Relaxed structures: Pm-3m Cu3Au(111) on P41212 TeO2(100)

3 cells of Cu3Au(111) on 2 of TeO2(100), with [1-21] along [011]; the film is strained by +4.7% and −3.8% in the plane and −0.2% along its normal. The learned potential PET-MAD placed the film on the substrate, for up to three pairs of terminations. DFT then relaxed up to 6 Å on each side of the interface, with the rest of the substrate held and the rest of the film rigid, and the same atoms of each slab alone.

The interface (18 Au, 54 Cu, 64 O and 32 Te atoms), relaxed in r2SCAN+rVV10:
168
Lattice="4.7759 7.6001 0 -4.7759 7.6001 0 0 0 44.8" pbc="T T F"
Te -0.1 7.51 6.764
Te 4.676 7.51 6.764
O -1.594 6.397 6.939
O 3.181 6.397 6.939
O -0.716 1.507 7.501
O -0.716 9.107 7.501
O 1.652 4.142 7.735
O 1.652 11.742 7.735
O -3.892 6.99 8.323
O 0.884 6.99 8.323
Te -2.534 5.552 8.72
Te 2.242 5.553 8.72
Te -2.299 9.628 8.973
Te 2.477 9.628 8.973
O -1.153 3.411 9.557
O -1.153 11.011 9.557
O -1.657 8.184 10.063
O 3.119 8.184 10.063
O 0.723 5.252 10.155
O 0.723 12.852 10.155
O 1.242 2.409 10.618
O 1.242 10.009 10.618
Te 0.116 3.823 11.223
Te 0.116 11.423 11.223
Te -0.133 7.614 11.384
Te 4.643 7.615 11.384
O -1.259 6.19 11.933
O 3.517 6.19 11.933
O 1.731 4.289 12.484
O 1.731 11.889 12.484
O -0.657 1.411 12.561
O -0.657 9.011 12.561
O -3.62 7.111 13.06
O 1.155 7.111 13.06
Te -2.497 5.7 13.607
Te 2.279 5.7 13.607
Te -2.279 9.5 13.825
Te 2.497 9.5 13.825
O -1.155 3.311 14.373
O -1.155 10.911 14.373
O 0.657 5.211 14.872
O -1.731 8.089 14.949
O 3.044 8.089 14.949
O 0.656 12.811 14.872
O 1.233 2.389 15.448
O 1.233 9.989 15.448
Te 0.109 3.8 15.995
Te 0.109 11.4 15.995
Te -0.109 7.6 16.213
Te 4.667 7.6 16.213
O -1.233 6.189 16.761
O 3.543 6.189 16.761
O -0.657 1.411 17.337
O 1.731 4.289 17.259
O -0.657 9.011 17.337
O 1.731 11.889 17.259
O -3.62 7.111 17.835
O 1.155 7.111 17.835
Te -2.497 5.7 18.383
Te 2.279 5.7 18.383
Te -2.279 9.5 18.601
Te 2.497 9.5 18.601
O -1.155 3.311 19.149
O -1.155 10.911 19.149
O 0.657 5.211 19.647
O 0.656 12.811 19.647
O -1.731 8.089 19.725
O 3.044 8.089 19.725
O 1.245 2.383 20.256
O 1.246 9.991 20.26
Te 0.12 3.81 20.79
Te 0.112 11.412 20.789
Te -0.092 7.63 21
Te 4.692 7.622 20.954
O -1.076 6.145 21.625
O 3.687 6.132 21.576
O 1.718 11.973 22.038
O 1.738 4.344 22.059
O -0.7 1.321 22.154
O -0.669 8.985 22.193
O -3.361 7.32 22.432
O 1.354 7.266 22.508
Te -2.527 5.799 23.144
Te 2.316 5.778 23.13
Te 2.593 9.505 23.505
O -0.877 3.378 23.553
Te -2.11 9.464 23.611
O -1.006 11.054 23.837
O 0.478 13.27 24.218
O 0.618 5.47 24.382
O -1.368 8.425 24.938
O 3.276 8.554 24.928
O 1.596 10.796 24.907
O 1.349 2.718 25.215
Te -0.086 3.965 25.244
Te 0.061 11.813 25.371
Cu -1.066 8.569 26.964
Cu 3.66 8.621 26.984
Au -3.489 7.354 27.311
Cu -3.317 9.885 27.262
Cu 1.431 7.366 27.357
Au 1.303 9.872 27.418
Cu -1.182 3.621 27.533
Au 1.361 4.879 27.492
Cu -1.12 6.095 27.472
Cu 3.687 6.134 27.459
Cu -1.128 11.056 27.582
Cu 1.412 12.466 27.576
Cu -2.447 8.708 29.337
Au -0.115 2.278 29.402
Au -0.14 7.412 29.448
Cu 2.321 8.627 29.436
Cu 4.616 7.379 29.475
Cu 2.186 3.589 29.582
Cu -0.214 4.846 29.584
Cu 2.227 6.132 29.571
Cu -2.567 6.174 29.567
Cu -0.138 9.918 29.56
Cu 2.198 11.162 29.591
Au -0.196 12.452 29.625
Cu 0.692 6.134 31.644
Cu -1.662 7.399 31.625
Au 3.107 7.401 31.65
Cu -4.041 8.652 31.592
Cu 0.734 8.658 31.625
Cu 3.127 9.92 31.629
Cu 0.672 3.564 31.653
Au -1.709 4.862 31.685
Cu 3.042 4.854 31.701
Au -1.693 9.909 31.653
Cu 0.7 11.177 31.698
Cu 0.709 13.737 31.677
Cu -0.833 3.592 33.794
Au 1.552 4.856 33.796
Cu -0.833 6.12 33.793
Au -3.224 7.389 33.796
Cu 1.561 7.389 33.794
Cu -0.833 8.659 33.794
Cu 3.942 8.653 33.793
Cu -3.215 9.922 33.794
Au 1.552 9.922 33.796
Cu -0.833 11.187 33.793
Cu 1.561 12.456 33.794
Cu -0.833 13.726 33.794
Au 0.037 2.321 35.909
Cu 0.025 4.855 35.928
Cu -2.334 6.111 35.917
Cu 2.442 6.133 35.916
Au 0.037 7.388 35.909
Cu 2.442 8.645 35.917
Cu -2.334 8.666 35.916
Cu 0.025 9.921 35.928
Cu -2.334 11.178 35.917
Cu 2.442 11.2 35.916
Au 0.037 12.454 35.909
Cu 0.025 14.988 35.928
Cu 0.957 3.614 37.993
Cu -3.819 6.147 37.993
Cu 0.959 6.09 37.993
Cu -1.564 7.388 38
Cu -3.817 8.623 37.993
Cu 0.957 8.681 37.993
Cu 3.212 9.921 38
Cu 0.959 11.156 37.993
Cu -1.564 12.454 38
Au -1.453 4.854 38.113
Au 3.322 7.387 38.113
Au -1.453 9.92 38.113

The strained slab of Pm-3m Cu3Au(111) alone (18 Au and 54 Cu atoms), relaxed in r2SCAN+rVV10:
72
Lattice="4.7759 7.6001 0 -4.7759 7.6001 0 0 0 24" pbc="T T F"
Au 1.378 4.856 6.601
Au -3.398 7.389 6.602
Au 1.378 9.922 6.602
Cu -1.036 3.616 6.703
Cu -1.036 6.094 6.704
Cu 3.74 6.149 6.703
Cu 1.483 7.389 6.699
Cu 3.74 8.627 6.704
Cu -1.036 8.683 6.703
Cu -3.293 9.922 6.699
Cu -1.036 11.161 6.704
Cu 1.483 12.456 6.698
Au -0.109 2.323 8.796
Cu -0.103 4.856 8.785
Cu -2.504 6.13 8.791
Cu 2.272 6.117 8.791
Au -0.109 7.389 8.796
Cu -2.504 8.65 8.791
Cu 2.272 8.663 8.791
Cu -0.104 9.923 8.785
Cu -2.504 11.197 8.791
Cu 2.272 11.183 8.791
Au -0.109 12.456 8.796
Cu -0.104 14.989 8.785
Cu 0.764 3.591 10.926
Au -1.628 4.857 10.92
Cu 0.764 6.123 10.926
Cu -1.633 7.391 10.927
Au 3.148 7.39 10.92
Cu -4.012 8.656 10.926
Cu 0.763 8.658 10.926
Au -1.628 9.924 10.92
Cu 3.143 9.924 10.927
Cu 0.764 11.189 10.926
Cu -1.633 12.457 10.927
Cu 0.764 13.725 10.926
Cu -0.768 3.594 13.062
Au 1.617 4.858 13.064
Cu -0.768 6.122 13.061
Au -3.159 7.391 13.064
Cu 1.627 7.391 13.062
Cu -0.768 8.661 13.062
Cu 4.008 8.655 13.061
Cu -3.149 9.925 13.062
Au 1.617 9.924 13.064
Cu -0.768 11.189 13.061
Cu 1.627 12.458 13.062
Cu -0.768 13.728 13.062
Au 0.102 2.323 15.177
Cu 0.091 4.857 15.196
Cu -2.269 6.114 15.185
Cu 2.507 6.135 15.184
Au 0.103 7.39 15.177
Cu 2.507 8.647 15.185
Cu -2.268 8.668 15.184
Cu 0.091 9.924 15.196
Cu -2.269 11.18 15.185
Cu 2.507 11.202 15.184
Au 0.103 12.456 15.177
Cu 0.091 14.99 15.196
Cu 1.022 3.616 17.261
Cu -3.754 6.149 17.261
Cu 1.024 6.092 17.261
Cu -1.499 7.39 17.268
Cu -3.752 8.625 17.261
Cu 1.022 8.683 17.261
Cu 3.277 9.923 17.268
Cu 1.024 11.159 17.261
Cu -1.498 12.457 17.268
Au -1.388 4.856 17.381
Au 3.388 7.389 17.381
Au -1.388 9.922 17.381
